Relaxed structures from a DFT study of the etch step (*Si)3SiCl + MeOH(g) → (*Si)3Si(OCH3) + HCl(g) (MeOH replacing Cl) on Si(111), with one Cl on each top Si atom

They can include metastable forms, forms that only their symmetry keeps from distorting, and reference structures, such as a clean host or a free molecule. Many lattices were held, and may come from another functional. Learned potentials proposed many of the starting structures, and made any amorphous part.

A slab (1 C, 9 Cl, 13 H, 1 O and 54 Si atoms), relaxed in r2SCAN+rVV10 with the first 27 atoms held:
78
Lattice="11.531 0 0 -5.7655 9.9861 0 0 0 27.5" pbc="T T F"
H 1.921 1.11 6
H 5.765 1.11 6
H 9.609 1.11 6
H 0 4.439 6
H 3.843 4.439 6
H 7.687 4.439 6
H -1.922 7.767 6
H 1.921 7.767 6
H 5.765 7.767 6
Si 1.922 1.11 7.495
Si 5.765 1.11 7.495
Si 9.609 1.11 7.495
Si 0 4.438 7.495
Si 3.844 4.438 7.495
Si 7.687 4.438 7.495
Si -1.922 7.767 7.495
Si 1.922 7.767 7.495
Si 5.766 7.767 7.495
Si 0 0 8.28
Si 3.844 0 8.28
Si 7.687 0 8.28
Si -1.922 3.329 8.28
Si 1.922 3.329 8.28
Si 5.766 3.329 8.28
Si -3.844 6.657 8.28
Si 0 6.657 8.28
Si 3.844 6.657 8.28
Si 0 0 10.625
Si 3.844 0 10.627
Si 7.688 0 10.627
Si -1.922 3.329 10.627
Si 1.923 3.329 10.627
Si 5.767 3.328 10.627
Si 0 6.658 10.628
Si 3.845 6.658 10.627
Si 7.685 6.656 10.626
Si 0.001 2.219 11.41
Si 3.845 2.219 11.411
Si 7.689 2.218 11.414
Si -1.924 5.548 11.41
Si 1.924 5.548 11.41
Si 5.765 5.546 11.415
Si -3.843 8.875 11.408
Si 0.001 8.877 11.413
Si 3.845 8.877 11.412
Si -0.001 2.221 13.763
Si 3.846 2.22 13.764
Si 7.687 2.219 13.768
Si -1.927 5.549 13.763
Si 5.764 5.547 13.77
Si 1.923 5.55 13.762
Si -3.844 8.872 13.761
Si 0 8.878 13.767
Si 3.843 8.877 13.765
Si 1.923 1.107 14.52
Si 5.766 1.11 14.54
Si 9.611 1.11 14.534
Si -0.001 4.443 14.523
Si 3.84 4.437 14.539
Si 7.687 4.437 14.54
Si -1.921 7.767 14.534
Si 1.922 7.768 14.536
Si 5.765 7.767 14.535
Cl 1.932 1.08 16.586
Cl 5.764 1.119 16.599
Cl 9.622 1.116 16.595
Cl 3.834 4.429 16.601
Cl 7.684 4.434 16.6
Cl 0.001 4.457 16.585
Cl -1.921 7.766 16.593
Cl 1.925 7.764 16.594
Cl 5.767 7.764 16.594
H 1.769 3.15 18.227
H -0.403 2.799 19.031
O 1.645 3.226 19.178
H 0.647 1.387 19.317
C 0.509 2.454 19.537
H 0.373 2.569 20.612

A slab (1 C, 9 Cl, 13 H, 1 O and 54 Si atoms), relaxed in r2SCAN+rVV10 with the first 27 atoms held:
78
Lattice="11.531 0 0 -5.7655 9.9861 0 0 0 27.5" pbc="T T F"
H 1.921 1.11 6
H 5.765 1.11 6
H 9.609 1.11 6
H 0 4.439 6
H 3.843 4.439 6
H 7.687 4.439 6
H -1.922 7.767 6
H 1.921 7.767 6
H 5.765 7.767 6
Si 1.922 1.11 7.495
Si 5.765 1.11 7.495
Si 9.609 1.11 7.495
Si 0 4.438 7.495
Si 3.844 4.438 7.495
Si 7.687 4.438 7.495
Si -1.922 7.767 7.495
Si 1.922 7.767 7.495
Si 5.766 7.767 7.495
Si 0 0 8.28
Si 3.844 0 8.28
Si 7.687 0 8.28
Si -1.922 3.329 8.28
Si 1.922 3.329 8.28
Si 5.766 3.329 8.28
Si -3.844 6.657 8.28
Si 0 6.657 8.28
Si 3.844 6.657 8.28
Si 0 0.003 10.625
Si 7.685 0.001 10.625
Si -1.923 3.329 10.627
Si 1.923 3.333 10.628
Si 5.765 3.33 10.625
Si 0.007 6.648 10.633
Si 3.842 6.657 10.629
Si 7.683 6.654 10.629
Si -1.925 9.979 10.619
Si 0.002 2.221 11.411
Si 3.845 2.21 11.389
Si 7.686 2.22 11.411
Si -1.924 5.547 11.414
Si 1.933 5.545 11.444
Si 5.76 5.546 11.421
Si -3.846 8.875 11.41
Si -0.002 8.871 11.399
Si 3.844 8.879 11.406
Si 3.844 2.215 13.728
Si -0.007 8.876 13.747
Si 0.004 2.226 13.765
Si 7.685 2.224 13.765
Si -1.926 5.548 13.768
Si 1.947 5.543 13.814
Si 5.743 5.548 13.778
Si -3.845 8.884 13.763
Si 3.843 8.887 13.758
Si 1.93 1.117 14.527
Si 5.759 1.108 14.508
Si 9.611 1.12 14.532
Si 0 4.446 14.533
Si 7.675 4.447 14.526
Si -1.925 7.769 14.529
Si 1.916 7.784 14.521
Si 5.765 7.773 14.519
Si 3.858 4.384 14.598
O 3.921 4.057 16.194
Cl 1.946 1.134 16.589
Cl 5.743 1.072 16.576
Cl 9.608 1.128 16.593
Cl -0.016 4.436 16.6
Cl 7.653 4.449 16.596
Cl -1.926 7.766 16.59
Cl 5.76 7.794 16.586
Cl 1.884 7.892 16.585
H 2.709 5.422 17.199
C 3.602 4.817 17.361
H 4.443 5.462 17.629
H 3.418 4.105 18.167
H 6.002 2.972 18.329
Cl 5.988 3.118 19.604

A slab (1 C, 9 Cl, 13 H, 1 O and 54 Si atoms), relaxed in r2SCAN+rVV10 with the first 27 atoms held:
78
Lattice="11.531 0 0 -5.7655 9.9861 0 0 0 27.5" pbc="T T F"
H 1.921 1.11 6
H 5.765 1.11 6
H 9.609 1.11 6
H 0 4.439 6
H 3.843 4.439 6
H 7.687 4.439 6
H -1.922 7.767 6
H 1.921 7.767 6
H 5.765 7.767 6
Si 1.922 1.11 7.495
Si 5.765 1.11 7.495
Si 9.609 1.11 7.495
Si 0 4.438 7.495
Si 3.844 4.438 7.495
Si 7.687 4.438 7.495
Si -1.922 7.767 7.495
Si 1.922 7.767 7.495
Si 5.766 7.767 7.495
Si 0 0 8.28
Si 3.844 0 8.28
Si 7.687 0 8.28
Si -1.922 3.329 8.28
Si 1.922 3.329 8.28
Si 5.766 3.329 8.28
Si -3.844 6.657 8.28
Si 0 6.657 8.28
Si 3.844 6.657 8.28
Si 0.001 0 10.626
Si 3.845 0 10.627
Si 7.687 0 10.627
Si -1.922 3.328 10.627
Si 1.923 3.329 10.627
Si 5.767 3.329 10.627
Si -3.844 6.657 10.627
Si 0 6.657 10.628
Si 3.843 6.657 10.627
Si 0.001 2.219 11.411
Si 3.846 2.219 11.411
Si 7.688 2.218 11.412
Si -1.922 5.546 11.412
Si 1.923 5.547 11.412
Si 5.766 5.548 11.412
Si -3.843 8.876 11.41
Si 0.001 8.876 11.414
Si 3.845 8.876 11.41
Si 0.001 2.219 13.764
Si 3.846 2.218 13.763
Si 7.688 2.218 13.765
Si -1.92 5.547 13.765
Si 1.923 5.547 13.765
Si 5.768 5.545 13.766
Si -3.841 8.877 13.764
Si 0.001 8.878 13.769
Si 3.843 8.877 13.763
Si 1.924 1.11 14.532
Si 5.767 1.11 14.54
Si 9.611 1.109 14.532
Si 0.001 4.438 14.534
Si 3.844 4.437 14.533
Si 7.691 4.436 14.535
Si -1.92 7.765 14.535
Si 1.923 7.766 14.534
Si 5.767 7.767 14.525
Cl 1.928 1.111 16.592
Cl 5.766 1.122 16.598
Cl 9.611 1.112 16.592
Cl -0.001 4.44 16.593
Cl 3.84 4.425 16.596
Cl 7.671 4.43 16.594
Cl -1.927 7.76 16.596
Cl 1.932 7.766 16.594
Cl 5.771 7.782 16.594
H 5.598 5.624 18.212
O 5.797 5.381 19.123
H 7.624 6.407 19.053
C 6.701 6.341 19.646
H 6.253 7.342 19.708
H 6.959 6.017 20.655

A slab (1 C, 9 Cl, 13 H, 1 O and 54 Si atoms), relaxed in r2SCAN+rVV10 with the first 27 atoms held:
78
Lattice="11.531 0 0 -5.7655 9.9861 0 0 0 27.5" pbc="T T F"
H 1.921 1.11 6
H 5.765 1.11 6
H 9.609 1.11 6
H 0 4.439 6
H 3.843 4.439 6
H 7.687 4.439 6
H -1.922 7.767 6
H 1.921 7.767 6
H 5.765 7.767 6
Si 1.922 1.11 7.495
Si 5.765 1.11 7.495
Si 9.609 1.11 7.495
Si 0 4.438 7.495
Si 3.844 4.438 7.495
Si 7.687 4.438 7.495
Si -1.922 7.767 7.495
Si 1.922 7.767 7.495
Si 5.766 7.767 7.495
Si 0 0 8.28
Si 3.844 0 8.28
Si 7.687 0 8.28
Si -1.922 3.329 8.28
Si 1.922 3.329 8.28
Si 5.766 3.329 8.28
Si -3.844 6.657 8.28
Si 0 6.657 8.28
Si 3.844 6.657 8.28
Si 0.002 0.001 10.626
Si 3.844 0.001 10.627
Si 7.689 0.001 10.628
Si -1.921 3.33 10.628
Si 1.923 3.329 10.627
Si 5.766 3.33 10.626
Si -3.843 6.659 10.628
Si 0.001 6.656 10.627
Si 3.844 6.659 10.626
Si 0.001 2.22 11.412
Si 3.845 2.221 11.412
Si 7.688 2.22 11.412
Si -1.921 5.548 11.415
Si 1.924 5.548 11.413
Si 5.766 5.549 11.411
Si -3.843 8.877 11.415
Si 0.001 8.876 11.41
Si 3.846 8.878 11.412
Si 0.001 2.217 13.765
Si 3.845 2.223 13.766
Si 7.688 2.22 13.766
Si -1.921 5.546 13.769
Si 1.927 5.545 13.767
Si 5.767 5.548 13.762
Si -3.845 8.876 13.769
Si 0.002 8.875 13.763
Si 3.846 8.873 13.766
Si 1.925 1.111 14.534
Si 5.766 1.108 14.529
Si 9.609 1.107 14.531
Si 0.003 4.436 14.533
Si 3.85 4.439 14.542
Si 7.688 4.439 14.536
Si -1.92 7.767 14.535
Si 1.922 7.765 14.532
Si 5.767 7.763 14.54
Cl 1.928 1.119 16.596
Cl 5.771 1.103 16.592
Cl 9.606 1.112 16.593
Cl 0.003 4.437 16.594
Cl 7.664 4.448 16.595
Cl 3.873 4.455 16.598
Cl 5.762 7.742 16.599
Cl -1.919 7.771 16.597
Cl 1.918 7.77 16.592
H 5.047 2.877 19.082
H 6.817 2.904 19.147
O 5.808 4.732 19.357
C 5.904 3.331 19.581
H 6.564 5.156 19.773
H 5.861 3.081 20.648

A slab (1 C, 9 Cl, 13 H, 1 O and 54 Si atoms), relaxed in r2SCAN+rVV10 with the first 27 atoms held:
78
Lattice="11.531 0 0 -5.7655 9.9861 0 0 0 27.5" pbc="T T F"
H 1.921 1.11 6
H 5.765 1.11 6
H 9.609 1.11 6
H 0 4.439 6
H 3.843 4.439 6
H 7.687 4.439 6
H -1.922 7.767 6
H 1.921 7.767 6
H 5.765 7.767 6
Si 1.922 1.11 7.495
Si 5.765 1.11 7.495
Si 9.609 1.11 7.495
Si 0 4.438 7.495
Si 3.844 4.438 7.495
Si 7.687 4.438 7.495
Si -1.922 7.767 7.495
Si 1.922 7.767 7.495
Si 5.766 7.767 7.495
Si 0 0 8.28
Si 3.844 0 8.28
Si 7.687 0 8.28
Si -1.922 3.329 8.28
Si 1.922 3.329 8.28
Si 5.766 3.329 8.28
Si -3.844 6.657 8.28
Si 0 6.657 8.28
Si 3.844 6.657 8.28
Si 0 -0.001 10.625
Si 3.845 0 10.627
Si 7.687 0 10.627
Si -1.922 3.328 10.627
Si 1.923 3.329 10.627
Si 5.767 3.328 10.627
Si -0.001 6.658 10.628
Si 3.844 6.657 10.627
Si 7.686 6.656 10.626
Si 0.001 2.218 11.41
Si 3.845 2.219 11.411
Si 7.688 2.218 11.414
Si -1.923 5.546 11.412
Si 1.923 5.547 11.411
Si 5.765 5.547 11.413
Si -3.843 8.875 11.408
Si 0.001 8.877 11.414
Si 3.844 8.876 11.411
Si -0.002 2.22 13.763
Si 3.846 2.218 13.765
Si 7.687 2.218 13.768
Si -1.925 5.547 13.765
Si 1.922 5.547 13.763
Si 5.764 5.545 13.767
Si -3.845 8.871 13.761
Si 0.001 8.877 13.768
Si 3.843 8.874 13.765
Si 1.922 1.106 14.52
Si 5.766 1.108 14.54
Si 9.61 1.107 14.533
Si -0.001 4.439 14.529
Si 3.841 4.436 14.536
Si 7.687 4.437 14.538
Si -1.921 7.766 14.534
Si 1.922 7.765 14.536
Si 5.765 7.765 14.534
Cl 1.923 1.077 16.588
Cl 5.76 1.118 16.599
Cl 9.619 1.11 16.594
Cl 0.014 4.443 16.589
Cl 3.844 4.43 16.6
Cl 7.684 4.432 16.598
Cl -1.921 7.763 16.593
Cl 1.925 7.762 16.594
Cl 5.767 7.762 16.593
H 2.016 3.177 18.219
H -0.086 2.517 18.951
O 1.809 3.393 19.135
H 1.178 1.454 19.626
C 0.811 2.488 19.584
H 0.534 2.797 20.592

A slab (1 C, 8 Cl, 12 H, 1 O and 54 Si atoms), relaxed in r2SCAN+rVV10 with the first 27 atoms held:
76
Lattice="11.531 0 0 -5.7655 9.9861 0 0 0 27.5" pbc="T T F"
H 1.921 1.11 6
H 5.765 1.11 6
H 9.609 1.11 6
H 0 4.439 6
H 3.843 4.439 6
H 7.687 4.439 6
H -1.922 7.767 6
H 1.921 7.767 6
H 5.765 7.767 6
Si 1.922 1.11 7.495
Si 5.765 1.11 7.495
Si 9.609 1.11 7.495
Si 0 4.438 7.495
Si 3.844 4.438 7.495
Si 7.687 4.438 7.495
Si -1.922 7.767 7.495
Si 1.922 7.767 7.495
Si 5.766 7.767 7.495
Si 0 0 8.28
Si 3.844 0 8.28
Si 7.687 0 8.28
Si -1.922 3.329 8.28
Si 1.922 3.329 8.28
Si 5.766 3.329 8.28
Si -3.844 6.657 8.28
Si 0 6.657 8.28
Si 3.844 6.657 8.28
Si 0.003 0.002 10.625
Si 7.688 0.002 10.627
Si -1.921 3.328 10.628
Si 1.924 3.329 10.625
Si 5.767 3.334 10.626
Si 0.005 6.651 10.63
Si 3.845 6.658 10.627
Si 7.685 6.653 10.632
Si -1.918 9.979 10.619
Si 0.003 2.221 11.411
Si 3.847 2.211 11.389
Si 7.687 2.221 11.413
Si -1.921 5.545 11.418
Si 1.932 5.545 11.424
Si 5.759 5.548 11.43
Si -3.84 8.876 11.405
Si 0.004 8.872 11.409
Si 3.846 8.879 11.408
Si 3.846 2.211 13.728
Si 0.005 2.221 13.765
Si 7.683 2.224 13.768
Si -1.922 5.544 13.776
Si 1.945 5.54 13.783
Si 5.744 5.548 13.794
Si -3.837 8.883 13.754
Si 0.002 8.879 13.763
Si 3.843 8.882 13.761
Si 1.932 1.114 14.525
Si 5.759 1.112 14.527
Si 9.609 1.116 14.527
Si 0.011 4.443 14.53
Si 7.678 4.446 14.536
Si -1.92 7.768 14.529
Si 1.921 7.767 14.52
Si 5.775 7.78 14.518
Si 3.844 4.384 14.586
O 3.847 4.047 16.179
Cl 1.94 1.121 16.586
Cl 5.751 1.119 16.59
Cl 9.605 1.12 16.59
Cl 0.033 4.442 16.598
Cl 7.651 4.445 16.604
Cl -1.922 7.771 16.591
Cl 1.914 7.79 16.59
Cl 5.818 7.85 16.586
H 4.077 5.884 17.158
C 3.853 4.836 17.365
H 2.872 4.762 17.84
H 4.618 4.428 18.028

A slab (1 C, 8 Cl, 12 H, 1 O and 54 Si atoms), relaxed in r2SCAN+rVV10 with the first 27 atoms held:
76
Lattice="11.531 0 0 -5.7655 9.9861 0 0 0 27.5" pbc="T T F"
H 1.921 1.11 6
H 5.765 1.11 6
H 9.609 1.11 6
H 0 4.439 6
H 3.843 4.439 6
H 7.687 4.439 6
H -1.922 7.767 6
H 1.921 7.767 6
H 5.765 7.767 6
Si 1.922 1.11 7.495
Si 5.765 1.11 7.495
Si 9.609 1.11 7.495
Si 0 4.438 7.495
Si 3.844 4.438 7.495
Si 7.687 4.438 7.495
Si -1.922 7.767 7.495
Si 1.922 7.767 7.495
Si 5.766 7.767 7.495
Si 0 0 8.28
Si 3.844 0 8.28
Si 7.687 0 8.28
Si -1.922 3.329 8.28
Si 1.922 3.329 8.28
Si 5.766 3.329 8.28
Si -3.844 6.657 8.28
Si 0 6.657 8.28
Si 3.844 6.657 8.28
Si 3.848 0.006 10.631
Si 1.923 3.327 10.628
Si 5.765 3.328 10.625
Si 9.607 3.329 10.626
Si -3.836 6.663 10.618
Si 0.008 6.655 10.632
Si 3.841 6.654 10.626
Si 1.922 9.985 10.627
Si 5.765 9.984 10.625
Si -0.002 2.217 11.407
Si 3.844 2.226 11.426
Si 7.686 2.218 11.411
Si -1.92 5.549 11.406
Si 1.928 5.538 11.43
Si 5.776 5.553 11.386
Si -3.84 8.879 11.408
Si 0.003 8.875 11.417
Si 3.843 8.873 11.411
Si 5.774 5.553 13.724
Si -0.009 2.213 13.759
Si 3.839 2.237 13.788
Si 7.682 2.218 13.765
Si -1.93 5.548 13.758
Si 1.936 5.523 13.793
Si -3.846 8.874 13.761
Si 0.004 8.873 13.774
Si 3.841 8.867 13.765
Si 1.918 1.107 14.519
Si 5.758 1.108 14.532
Si 9.601 1.1 14.529
Si -0.015 4.434 14.519
Si 7.679 4.44 14.524
Si 1.923 7.748 14.534
Si -1.923 7.766 14.53
Si 5.767 7.759 14.525
Si 3.897 4.462 14.583
O 4.204 4.65 16.171
Cl 1.893 1.096 16.588
Cl 5.757 1.126 16.6
Cl 9.6 1.094 16.592
Cl -0.093 4.423 16.588
Cl 7.671 4.441 16.586
Cl 1.942 7.718 16.602
Cl -1.921 7.771 16.593
Cl 5.771 7.755 16.586
H 2.479 4.446 17.322
C 3.551 4.241 17.369
H 3.714 3.174 17.539
H 3.995 4.814 18.184

A slab (1 C, 8 Cl, 12 H, 1 O and 54 Si atoms), relaxed in r2SCAN+rVV10 with the first 27 atoms held:
76
Lattice="11.531 0 0 -5.7655 9.9861 0 0 0 27.5" pbc="T T F"
H 1.922 1.11 6
H 5.765 1.11 6
H 9.609 1.11 6
H 0 4.438 6
H 3.843 4.438 6
H 7.687 4.438 6
H -1.922 7.767 6
H 1.922 7.767 6
H 5.765 7.767 6
Si 1.922 1.11 7.495
Si 5.766 1.11 7.495
Si 9.609 1.11 7.495
Si 0 4.438 7.495
Si 3.844 4.438 7.495
Si 7.687 4.438 7.495
Si -1.922 7.767 7.495
Si 1.922 7.767 7.495
Si 5.766 7.767 7.495
Si 0 0 8.28
Si 3.844 0 8.28
Si 7.687 0 8.28
Si -1.922 3.329 8.28
Si 1.922 3.329 8.28
Si 5.766 3.329 8.28
Si -3.844 6.658 8.28
Si 0 6.658 8.28
Si 3.844 6.658 8.28
Si 0.003 -0.001 10.626
Si 3.842 0.007 10.632
Si -1.918 3.328 10.627
Si 1.926 3.328 10.627
Si 5.768 3.328 10.629
Si -0.006 6.662 10.619
Si 3.848 6.655 10.626
Si 7.682 6.655 10.631
Si 1.925 9.983 10.627
Si 0.005 2.218 11.411
Si 3.849 2.226 11.429
Si 7.692 2.216 11.408
Si -1.922 5.548 11.406
Si 5.763 5.54 11.429
Si 1.915 5.553 11.387
Si -3.842 8.876 11.417
Si -0.001 8.878 11.408
Si 3.848 8.873 11.412
Si 1.916 5.552 13.725
Si 0.01 2.218 13.766
Si 3.854 2.24 13.793
Si 7.699 2.213 13.761
Si -1.914 5.547 13.758
Si 5.755 5.528 13.792
Si -3.842 8.876 13.774
Si 0.006 8.874 13.761
Si 3.85 8.867 13.767
Si 1.936 1.111 14.534
Si 5.775 1.103 14.522
Si 9.622 1.101 14.53
Si 0.01 4.441 14.523
Si 7.703 4.435 14.519
Si -1.916 7.765 14.53
Si 1.924 7.758 14.525
Si 5.772 7.752 14.535
Si 3.798 4.467 14.587
O 3.495 4.656 16.176
Cl 1.948 1.129 16.602
Cl 5.816 1.071 16.591
Cl 9.629 1.097 16.593
Cl 0.016 4.443 16.585
Cl 7.766 4.421 16.587
Cl 5.762 7.725 16.603
Cl -1.917 7.765 16.593
Cl 1.924 7.75 16.587
C 4.143 4.249 17.376
H 5.173 4.61 17.403
H 4.132 3.16 17.464
H 3.582 4.687 18.203

A slab (1 C, 8 Cl, 12 H, 1 O and 54 Si atoms), relaxed in r2SCAN+rVV10 with the first 27 atoms held:
76
Lattice="11.531 0 0 -5.7655 9.9861 0 0 0 27.5" pbc="T T F"
H 1.921 1.11 6
H 5.765 1.11 6
H 9.609 1.11 6
H 0 4.439 6
H 3.843 4.439 6
H 7.687 4.439 6
H -1.922 7.767 6
H 1.921 7.767 6
H 5.765 7.767 6
Si 1.922 1.11 7.495
Si 5.765 1.11 7.495
Si 9.609 1.11 7.495
Si 0 4.438 7.495
Si 3.844 4.438 7.495
Si 7.687 4.438 7.495
Si -1.922 7.767 7.495
Si 1.922 7.767 7.495
Si 5.766 7.767 7.495
Si 0 0 8.28
Si 3.844 0 8.28
Si 7.687 0 8.28
Si -1.922 3.329 8.28
Si 1.922 3.329 8.28
Si 5.766 3.329 8.28
Si -3.844 6.657 8.28
Si 0 6.657 8.28
Si 3.844 6.657 8.28
Si 0.001 0.002 10.625
Si 7.686 0.002 10.626
Si -1.921 3.329 10.627
Si 1.922 3.331 10.626
Si 5.765 3.331 10.626
Si 7.683 6.65 10.632
Si 0.005 6.652 10.631
Si 3.846 6.657 10.629
Si -1.922 9.975 10.618
Si 0.002 2.221 11.411
Si 3.843 2.206 11.383
Si 7.687 2.221 11.412
Si -1.92 5.546 11.416
Si 1.932 5.546 11.427
Si 5.759 5.545 11.432
Si -3.844 8.872 11.406
Si 0.002 8.873 11.408
Si 3.845 8.879 11.408
Si 3.844 2.208 13.721
Si 0.006 2.226 13.765
Si 7.685 2.225 13.765
Si -1.918 5.546 13.774
Si 1.949 5.547 13.788
Si 5.748 5.544 13.796
Si -3.84 8.881 13.758
Si 0 8.883 13.761
Si 3.846 8.887 13.76
Si 1.93 1.112 14.523
Si 5.76 1.115 14.524
Si 9.612 1.121 14.53
Si 0.015 4.447 14.532
Si 7.685 4.445 14.535
Si -1.92 7.768 14.529
Si 1.924 7.777 14.52
Si 5.771 7.777 14.521
Si 3.844 4.379 14.58
O 3.831 4.007 16.166
Cl 1.936 1.11 16.584
Cl 5.755 1.124 16.586
Cl 9.611 1.125 16.593
Cl 0.049 4.444 16.599
Cl 7.674 4.436 16.604
Cl -1.927 7.768 16.592
Cl 1.911 7.827 16.59
Cl 5.783 7.831 16.59
C 3.899 4.764 17.369
H 4.827 5.341 17.407
H 3.043 5.439 17.45
H 3.881 4.051 18.194
